Relaxed structures: Cmcm CsCuO(100) on P42/nmc HfO2(001)

1 cell of CsCuO(100) on 4 of HfO2(001), with [001] along [110]; the film is strained by +2.5% and −1.3% in the plane and −0.3% along its normal. The learned potential PET-MAD placed the film on the substrate, for up to three pairs of terminations. DFT then relaxed up to 6 Å on each side of the interface, with the rest of the substrate held and the rest of the film rigid, and the same atoms of each slab alone.

The interface (16 Cs, 16 Cu, 28 Hf and 72 O atoms), relaxed in r2SCAN+rVV10:
132
Lattice="3.5642 3.5642 0 -7.1284 7.1284 0 0 0 56" pbc="T T F"
O -1.809 3.572 7.516
O 1.755 3.572 7.516
O -5.373 7.136 7.516
O -1.809 7.136 7.516
Hf 1.76 1.789 8.46
Hf -1.805 5.354 8.46
Hf 1.76 5.354 8.46
Hf -1.805 8.918 8.46
O -0.022 1.791 9.393
O -3.586 5.355 9.393
O -0.022 5.355 9.393
O -3.586 8.92 9.393
O -1.803 3.571 10.125
O 1.761 3.571 10.125
O -5.367 7.135 10.125
O -1.803 7.135 10.125
Hf -0.024 3.565 11.098
Hf 3.54 3.565 11.098
Hf -3.588 7.129 11.098
Hf -0.024 7.129 11.098
O -0.004 1.783 12.096
O -3.569 5.347 12.096
O -0.004 5.347 12.096
O -3.569 8.911 12.096
O -1.78 3.564 12.694
O 1.784 3.565 12.694
O -5.345 7.129 12.694
O -1.78 7.129 12.694
Hf -1.782 1.782 13.708
Hf 1.782 1.782 13.708
Hf -5.346 5.346 13.708
Hf -1.782 5.346 13.708
O 0 1.782 14.746
O -3.564 5.346 14.746
O 0 5.346 14.746
O -3.564 8.911 14.746
O -1.782 3.564 15.246
O 1.782 3.564 15.246
O -5.346 7.128 15.246
O -1.782 7.128 15.246
Hf 0 0 16.284
Hf -3.564 3.564 16.284
Hf 0 3.564 16.284
Hf -3.564 7.128 16.284
O 0 1.782 17.322
O -3.564 5.346 17.322
O 0 5.346 17.322
O -3.564 8.911 17.322
O -1.782 3.564 17.822
O 1.782 3.564 17.822
O -5.346 7.128 17.822
O -1.782 7.128 17.822
Hf -1.782 1.782 18.86
Hf 1.782 1.782 18.86
Hf -5.346 5.346 18.86
Hf -1.782 5.346 18.86
O -3.577 5.192 19.849
O 0.019 5.559 19.835
O -0.013 1.674 19.872
O -3.557 9.05 19.855
O 1.659 3.495 20.506
O -1.685 3.604 20.468
O -1.868 7.131 20.479
O -5.239 7.232 20.498
Hf -0.005 0.008 21.291
Hf -3.547 3.57 21.397
Hf -0.047 3.398 21.645
Hf -3.517 7.285 21.616
O -0.436 1.578 22.433
O -0.09 5.287 22.415
O -3.582 5.416 22.425
O -3.162 9.112 22.398
O -1.931 3.531 23.108
O -1.764 7.165 23.179
O 1.415 3.305 23.423
O -5.063 7.415 23.393
Hf 1.597 5.236 24.008
Hf -1.82 5.339 23.996
Hf -5.251 5.479 24.007
Hf 1.73 1.735 24.718
O -0.381 1.829 25.12
O -3.497 5.34 25.117
O -0.16 5.376 25.113
O -3.337 9.127 25.053
O -5.343 8.181 26.619
Cs -2.707 7.335 27.415
Cs -2.142 3.09 27.525
Cu 0.246 0.741 27.554
Cu 1.983 2.591 27.627
O 2.347 4.05 28.582
O -2.852 3.456 30.47
Cu -2.89 5.267 30.47
Cs -6.087 6.64 30.539
Cu -1.092 7.034 30.489
O -2.907 7.078 30.467
Cs 0.277 3.804 30.55
Cu 0.706 1.68 33.482
Cs -2.461 3.01 33.486
O 0.668 3.484 33.483
Cu 2.482 3.469 33.481
O -6.396 7.005 33.485
Cs -3.269 7.476 33.481
O -2.831 3.441 36.479
Cs 0.295 3.911 36.474
Cu -2.858 5.244 36.476
Cs -6.025 6.575 36.479
O -2.896 7.049 36.477
Cu -1.082 7.033 36.475
Cu 0.706 1.68 39.469
Cs -2.461 3.01 39.473
O 0.668 3.484 39.47
Cu 2.482 3.469 39.468
O -6.396 7.005 39.472
Cs -3.269 7.476 39.468
O -2.831 3.441 42.466
Cs 0.295 3.911 42.461
Cu -2.858 5.244 42.463
Cs -6.025 6.575 42.466
O -2.896 7.049 42.464
Cu -1.082 7.033 42.462
Cs -2.464 3.049 45.419
Cs -3.263 7.456 45.415
Cu 0.703 1.684 45.541
O 0.66 3.499 45.549
Cu 2.476 3.473 45.542
O -6.4 6.998 45.552
O -2.841 3.432 48.329
Cu -2.869 5.248 48.338
Cu -1.095 7.037 48.336
O -2.913 7.066 48.324
Cs 0.198 3.997 48.461
Cs -5.938 6.511 48.459

The strained slab of Cmcm CsCuO(100) alone (16 Cs, 16 Cu and 16 O atoms), relaxed in r2SCAN+rVV10:
48
Lattice="3.5642 3.5642 0 -7.1284 7.1284 0 0 0 34.56" pbc="T T F"
Cs -2.354 3.001 6.807
Cs -3.371 7.604 6.808
Cu 0.699 1.737 6.932
Cu 2.483 3.518 6.93
O 0.664 3.556 6.937
O -6.39 7.046 6.939
O -2.833 3.483 9.726
Cu -2.866 5.296 9.727
O -2.894 7.108 9.723
Cu -1.081 7.076 9.725
Cs 0.3 3.911 9.83
Cs -6.035 6.673 9.829
Cu 0.71 1.73 12.79
Cs -2.457 3.061 12.794
O 0.672 3.535 12.791
Cu 2.486 3.519 12.789
O -6.392 7.055 12.793
Cs -3.265 7.526 12.789
O -2.828 3.491 15.787
Cs 0.299 3.962 15.782
Cu -2.854 5.295 15.784
Cs -6.021 6.625 15.787
O -2.892 7.099 15.785
Cu -1.078 7.083 15.783
Cu 0.71 1.73 18.777
Cs -2.457 3.061 18.781
O 0.672 3.535 18.778
Cu 2.486 3.519 18.776
O -6.392 7.055 18.78
Cs -3.265 7.526 18.776
O -2.828 3.491 21.774
Cs 0.299 3.962 21.769
Cu -2.854 5.295 21.771
Cs -6.021 6.625 21.774
O -2.892 7.099 21.772
Cu -1.078 7.083 21.77
Cs -2.46 3.1 24.727
Cs -3.259 7.507 24.723
Cu 0.707 1.734 24.849
O 0.664 3.55 24.857
Cu 2.48 3.523 24.85
O -6.396 7.048 24.86
O -2.837 3.482 27.637
Cu -2.865 5.298 27.646
O -2.909 7.116 27.632
Cu -1.091 7.087 27.644
Cs 0.202 4.048 27.769
Cs -5.934 6.561 27.767
